Relaxed structures from a DFT study of SiIN(C(CH3)(NCH3))(CH3) adsorbed on Si-terminated MnP-type RhSi(011) (axes b < a < c)

They can include metastable forms and reference structures, such as a clean host or a free molecule. Learned potentials proposed many of the starting structures, and made any amorphous part.

A slab (C4H9IN2Rh48Si49), relaxed in rev-vdW-DF2 with the first 48 atoms held:
113
Lattice="13.2151 0 0 -5.5688 11.9845 0 0 0 25" pbc="T T F"
Si 12.645 1.027 6
Si 5.431 1.414 6
Si 7.949 4.023 6
Si 0.735 4.41 6
Si 3.253 7.019 6
Si 9.255 7.406 6
Si -1.443 10.016 6
Si 4.559 10.403 6
Rh 10.353 0.718 6.726
Rh 1.421 2.201 6.726
Rh 5.657 3.714 6.726
Rh 9.94 5.197 6.726
Rh 0.961 6.71 6.726
Rh 5.244 8.194 6.726
Rh -3.735 9.707 6.726
Rh 0.548 11.19 6.726
Rh 3.475 0.243 6.992
Rh 7.711 1.756 6.992
Rh -1.221 3.239 6.992
Rh 3.015 4.752 6.992
Rh 7.298 6.235 6.992
Rh -1.681 7.748 6.992
Rh 2.602 9.231 6.992
Rh 6.838 10.744 6.992
Si 3.701 2.543 7.718
Si 9.702 2.93 7.718
Si -0.995 5.539 7.718
Si 5.006 5.926 7.718
Si 7.524 8.535 7.718
Si 0.31 8.922 7.718
Si 2.828 11.531 7.718
Si -4.386 11.918 7.718
Si 0.161 2.173 8.795
Si 6.162 2.559 8.795
Si 8.68 5.169 8.795
Si 1.466 5.556 8.795
Si 3.984 8.165 8.795
Si -3.23 8.552 8.795
Si -0.712 11.161 8.795
Si 5.289 11.548 8.795
Rh 6.848 0.35 9.521
Rh 11.084 1.863 9.521
Rh 2.152 3.346 9.521
Rh 6.388 4.859 9.521
Rh -2.544 6.343 9.521
Rh 1.692 7.856 9.521
Rh 5.975 9.339 9.521
Rh -3.004 10.852 9.521
Rh 4.227 1.399 9.739
Rh -0.464 4.395 9.721
Rh 3.743 5.91 9.73
Rh -0.951 8.911 9.732
Rh 3.348 10.387 9.739
Rh 7.564 11.906 9.735
Rh 8.465 2.947 9.786
Rh 8.035 7.382 9.765
Si 10.486 4.096 10.442
Si 9.115 0.705 10.511
Si 1.93 1.08 10.478
Si 4.409 3.704 10.479
Si -0.275 6.709 10.479
Si 5.727 7.087 10.46
Si 8.249 9.705 10.473
Si 1.059 10.068 10.486
Si 6.957 3.737 11.617
Si 9.494 6.438 11.638
Si 5.628 0.446 11.667
Si 11.684 0.789 11.668
Si 0.893 3.44 11.66
Si 2.31 6.777 11.672
Si 4.736 9.448 11.66
Si -2.375 9.768 11.665
Rh -1.429 3.162 12.227
Rh 3.314 0.161 12.266
Rh 7.702 1.556 12.322
Rh 2.989 4.56 12.268
Rh -1.689 7.556 12.268
Rh 2.448 9.135 12.273
Rh 6.834 10.565 12.271
Rh 7.189 6.098 12.361
Rh 0.699 1.153 12.493
Rh 4.996 2.624 12.492
Rh 9.175 4.116 12.532
Rh 0.293 5.606 12.461
Rh 4.566 7.125 12.506
Rh 8.832 8.608 12.476
Rh -0.153 10.136 12.502
Rh 4.145 11.618 12.528
Si 2.686 2.331 13.045
Si 6.524 8.347 13.018
Si -4.147 10.921 13.03
Si 9.943 1.934 13.11
Si 5.191 4.914 13.088
Si 0.527 7.91 13.051
Si 1.832 11.309 13.067
Si -1.99 5.304 13.233
Si 8.215 5.271 14.265
H -0.385 4.066 15.063
N -1.977 5.417 15.101
N 9.13 6.361 15.411
C -0.741 4.887 15.703
H 0.055 5.648 15.749
H 7.323 7.398 15.657
C -2.823 6.131 15.838
I 6.571 4.203 15.962
H 8.767 8.36 16.025
C 8.317 7.361 16.121
H -0.937 4.482 16.705
C -2.389 6.746 17.135
H -2.535 7.836 17.082
H 8.181 7.104 17.182
H -1.334 6.559 17.345
H 10.219 6.377 17.976

A slab (C4H9IN2Rh48Si49), relaxed in rev-vdW-DF2 with the first 48 atoms held:
113
Lattice="13.2151 0 0 -5.5688 11.9845 0 0 0 25" pbc="T T F"
Si 12.645 1.027 6
Si 5.431 1.414 6
Si 7.949 4.023 6
Si 0.735 4.41 6
Si 3.253 7.019 6
Si 9.255 7.406 6
Si -1.443 10.016 6
Si 4.559 10.403 6
Rh 10.353 0.718 6.726
Rh 1.421 2.201 6.726
Rh 5.657 3.714 6.726
Rh 9.94 5.197 6.726
Rh 0.961 6.71 6.726
Rh 5.244 8.194 6.726
Rh -3.735 9.707 6.726
Rh 0.548 11.19 6.726
Rh 3.475 0.243 6.992
Rh 7.711 1.756 6.992
Rh -1.221 3.239 6.992
Rh 3.015 4.752 6.992
Rh 7.298 6.235 6.992
Rh -1.681 7.748 6.992
Rh 2.602 9.231 6.992
Rh 6.838 10.744 6.992
Si 3.701 2.543 7.718
Si 9.702 2.93 7.718
Si -0.995 5.539 7.718
Si 5.006 5.926 7.718
Si 7.524 8.535 7.718
Si 0.31 8.922 7.718
Si 2.828 11.531 7.718
Si -4.386 11.918 7.718
Si 0.161 2.173 8.795
Si 6.162 2.559 8.795
Si 8.68 5.169 8.795
Si 1.466 5.556 8.795
Si 3.984 8.165 8.795
Si -3.23 8.552 8.795
Si -0.712 11.161 8.795
Si 5.289 11.548 8.795
Rh 6.848 0.35 9.521
Rh 11.084 1.863 9.521
Rh 2.152 3.346 9.521
Rh 6.388 4.859 9.521
Rh -2.544 6.343 9.521
Rh 1.692 7.856 9.521
Rh 5.975 9.339 9.521
Rh -3.004 10.852 9.521
Rh -0.473 4.386 9.735
Rh 3.745 5.926 9.721
Rh 8.046 7.387 9.732
Rh -0.949 8.917 9.739
Rh 3.346 10.379 9.73
Rh 7.572 11.908 9.739
Rh 4.238 1.428 9.786
Rh 8.441 2.907 9.765
Si 4.428 3.745 10.442
Si 9.146 0.69 10.46
Si 1.93 1.073 10.511
Si 10.458 4.08 10.473
Si -0.27 6.7 10.478
Si 5.764 7.072 10.479
Si 8.247 9.697 10.486
Si 1.065 10.054 10.479
Si 5.59 0.394 11.617
Si 6.97 3.832 11.637
Si 11.705 0.786 11.66
Si 0.925 3.438 11.668
Si 9.423 6.456 11.665
Si 2.307 6.753 11.66
Si 4.736 9.446 11.672
Si -2.403 9.786 11.667
Rh 3.034 4.531 12.227
Rh 3.298 0.15 12.322
Rh -1.382 3.16 12.271
Rh 7.128 6.147 12.268
Rh -1.687 7.567 12.266
Rh 2.439 9.127 12.268
Rh 6.816 10.564 12.273
Rh 7.633 1.6 12.361
Rh 0.707 1.164 12.528
Rh 4.999 2.565 12.533
Rh 9.217 4.147 12.475
Rh 0.315 5.614 12.493
Rh 4.524 7.123 12.46
Rh 8.821 8.627 12.502
Rh -0.163 10.131 12.492
Rh 4.101 11.638 12.507
Si 9.953 1.943 13.018
Si -2 5.335 13.03
Si 0.546 7.913 13.045
Si 2.696 2.342 13.11
Si 6.515 8.306 13.051
Si -4.168 10.922 13.067
Si 1.833 11.273 13.089
Si 5.213 4.925 13.233
Si 6.451 2.182 14.265
N 5.31 4.986 15.101
H 3.416 5.865 15.059
N 7.054 3.471 15.411
H 8.759 2.274 15.654
C 4.309 5.885 15.701
H 4.666 6.926 15.749
C 6.313 4.518 15.838
I 6.174 0.243 15.965
H 9.017 3.988 16.03
C 8.303 3.155 16.121
H 4.02 5.536 16.702
C 6.686 5.169 17.137
H 7.733 5.507 17.081
H 8.126 2.919 17.181
H 6.064 6.039 17.355
H 6.619 4.458 17.975

A slab (C4H9IN2Rh48Si49), relaxed in rev-vdW-DF2 with the first 48 atoms held:
113
Lattice="13.2151 0 0 -5.5688 11.9845 0 0 0 25" pbc="T T F"
Si 12.645 1.027 6
Si 5.431 1.414 6
Si 7.949 4.023 6
Si 0.735 4.41 6
Si 3.253 7.019 6
Si 9.255 7.406 6
Si -1.443 10.016 6
Si 4.559 10.403 6
Rh 10.353 0.718 6.726
Rh 1.421 2.201 6.726
Rh 5.657 3.714 6.726
Rh 9.94 5.197 6.726
Rh 0.961 6.71 6.726
Rh 5.244 8.194 6.726
Rh -3.735 9.707 6.726
Rh 0.548 11.19 6.726
Rh 3.475 0.243 6.992
Rh 7.711 1.756 6.992
Rh -1.221 3.239 6.992
Rh 3.015 4.752 6.992
Rh 7.298 6.235 6.992
Rh -1.681 7.748 6.992
Rh 2.602 9.231 6.992
Rh 6.838 10.744 6.992
Si 3.701 2.543 7.718
Si 9.702 2.93 7.718
Si -0.995 5.539 7.718
Si 5.006 5.926 7.718
Si 7.524 8.535 7.718
Si 0.31 8.922 7.718
Si 2.828 11.531 7.718
Si -4.386 11.918 7.718
Si 0.161 2.173 8.795
Si 6.162 2.559 8.795
Si 8.68 5.169 8.795
Si 1.466 5.556 8.795
Si 3.984 8.165 8.795
Si -3.23 8.552 8.795
Si -0.712 11.161 8.795
Si 5.289 11.548 8.795
Rh 6.848 0.35 9.521
Rh 11.084 1.863 9.521
Rh 2.152 3.346 9.521
Rh 6.388 4.859 9.521
Rh -2.544 6.343 9.521
Rh 1.692 7.856 9.521
Rh 5.975 9.339 9.521
Rh -3.004 10.852 9.521
Rh 4.223 1.391 9.739
Rh 8.443 2.931 9.726
Rh -0.475 4.391 9.738
Rh 3.747 5.92 9.737
Rh 8.043 7.382 9.719
Rh -0.946 8.913 9.738
Rh 3.365 10.412 9.788
Rh 7.569 11.892 9.777
Si 9.119 0.744 10.43
Si 8.265 9.679 10.448
Si 1.941 1.081 10.489
Si 4.429 3.705 10.484
Si 10.454 4.083 10.489
Si -0.268 6.702 10.483
Si 5.761 7.071 10.477
Si 1.062 10.057 10.51
Si 11.713 0.811 11.617
Si 4.739 9.373 11.641
Si 5.614 0.45 11.665
Si 0.922 3.461 11.668
Si 7.013 3.776 11.666
Si 9.437 6.453 11.656
Si 2.305 6.794 11.668
Si -2.378 9.79 11.661
Rh 7.729 1.551 12.236
Rh 7.137 6.144 12.229
Rh 3.32 0.163 12.294
Rh -1.379 3.156 12.287
Rh 3.019 4.573 12.274
Rh -1.694 7.58 12.267
Rh 2.443 9.141 12.337
Rh 6.755 10.543 12.388
Rh 0.71 1.145 12.498
Rh 5.027 2.628 12.498
Rh 9.239 4.157 12.507
Rh 0.309 5.633 12.501
Rh 4.542 7.141 12.481
Rh 8.804 8.631 12.461
Rh -0.158 10.15 12.529
Rh 4.141 11.569 12.555
Si 9.93 1.949 13.02
Si 2.715 2.342 13.039
Si -1.986 5.342 13.047
Si -4.13 10.911 13.049
Si 5.258 4.935 13.054
Si 0.541 7.928 13.063
Si 1.826 11.325 13.075
Si 6.562 8.256 13.268
Si 5.539 10.962 14.294
H 8.373 7.121 15.005
N 6.545 8.128 15.133
N 4.914 9.732 15.497
C 7.519 7.177 15.694
H 7.101 6.162 15.78
H 3.34 11.079 15.79
C 5.602 8.652 15.912
I 12.084 0.639 15.957
H 2.942 9.403 16.209
C 3.734 10.167 16.256
H 7.882 7.525 16.671
C 5.263 8.045 17.24
H 4.183 7.844 17.285
H 3.981 10.396 17.303
H 5.792 7.104 17.409
H 5.498 8.742 18.059

A slab (C4H9IN2Rh48Si49), relaxed in rev-vdW-DF2 with the first 48 atoms held:
113
Lattice="13.2151 0 0 -5.5688 11.9845 0 0 0 25" pbc="T T F"
Si 12.645 1.027 6
Si 5.431 1.414 6
Si 7.949 4.023 6
Si 0.735 4.41 6
Si 3.253 7.019 6
Si 9.255 7.406 6
Si -1.443 10.016 6
Si 4.559 10.403 6
Rh 10.353 0.718 6.726
Rh 1.421 2.201 6.726
Rh 5.657 3.714 6.726
Rh 9.94 5.197 6.726
Rh 0.961 6.71 6.726
Rh 5.244 8.194 6.726
Rh -3.735 9.707 6.726
Rh 0.548 11.19 6.726
Rh 3.475 0.243 6.992
Rh 7.711 1.756 6.992
Rh -1.221 3.239 6.992
Rh 3.015 4.752 6.992
Rh 7.298 6.235 6.992
Rh -1.681 7.748 6.992
Rh 2.602 9.231 6.992
Rh 6.838 10.744 6.992
Si 3.701 2.543 7.718
Si 9.702 2.93 7.718
Si -0.995 5.539 7.718
Si 5.006 5.926 7.718
Si 7.524 8.535 7.718
Si 0.31 8.922 7.718
Si 2.828 11.531 7.718
Si -4.386 11.918 7.718
Si 0.161 2.173 8.795
Si 6.162 2.559 8.795
Si 8.68 5.169 8.795
Si 1.466 5.556 8.795
Si 3.984 8.165 8.795
Si -3.23 8.552 8.795
Si -0.712 11.161 8.795
Si 5.289 11.548 8.795
Rh 6.848 0.35 9.521
Rh 11.084 1.863 9.521
Rh 2.152 3.346 9.521
Rh 6.388 4.859 9.521
Rh -2.544 6.343 9.521
Rh 1.692 7.856 9.521
Rh 5.975 9.339 9.521
Rh -3.004 10.852 9.521
Rh 8.443 2.915 9.738
Rh -0.471 4.388 9.73
Rh 3.75 5.91 9.734
Rh 8.044 7.39 9.738
Rh -0.951 8.913 9.736
Rh 3.347 10.376 9.716
Rh 7.57 11.916 9.739
Rh 4.222 1.405 9.753
Si 9.158 0.697 10.437
Si 1.924 1.085 10.5
Si 4.436 3.693 10.51
Si 10.468 4.071 10.467
Si -0.269 6.697 10.485
Si 5.751 7.078 10.486
Si 8.244 9.705 10.484
Si 1.061 10.065 10.468
Si 5.589 0.428 11.628
Si 6.99 3.824 11.6
Si 11.658 0.83 11.72
Si 0.916 3.447 11.674
Si 9.442 6.473 11.671
Si 2.312 6.759 11.663
Si 4.736 9.449 11.656
Si -2.4 9.784 11.662
Rh 7.657 1.578 12.234
Rh 2.429 9.133 12.235
Rh 3.312 0.176 12.289
Rh -1.4 3.168 12.271
Rh 3.041 4.549 12.273
Rh 7.139 6.168 12.284
Rh -1.683 7.569 12.275
Rh 6.814 10.591 12.271
Rh 9.203 4.154 12.434
Rh 4.099 11.622 12.45
Rh 0.706 1.173 12.524
Rh 0.319 5.623 12.499
Rh 4.535 7.161 12.507
Rh 8.824 8.647 12.507
Rh -0.168 10.147 12.467
Rh 5.073 2.634 12.729
Si -2.003 5.322 13.048
Si 6.525 8.353 13.045
Si 2.715 2.336 13.101
Si 5.242 4.978 13.057
Si 0.552 7.929 13.051
Si -4.164 10.946 13.054
Si 1.844 11.272 13.133
Si 9.858 1.955 13.211
Si 6.755 2.087 14.29
H 11.438 0.577 14.929
N 9.876 1.961 15.073
N 7.832 3.065 15.422
C 11.074 1.323 15.65
H 6.133 4.248 15.73
H 11.884 2.048 15.822
C 9.069 2.694 15.842
I 1.289 11.737 15.803
C 7.117 4.095 16.193
H 7.656 5.053 16.157
H 10.821 0.797 16.582
C 9.521 3.156 17.197
H 6.954 3.795 17.24
H 9.513 4.256 17.23
H 10.532 2.821 17.432
H 8.834 2.801 17.981
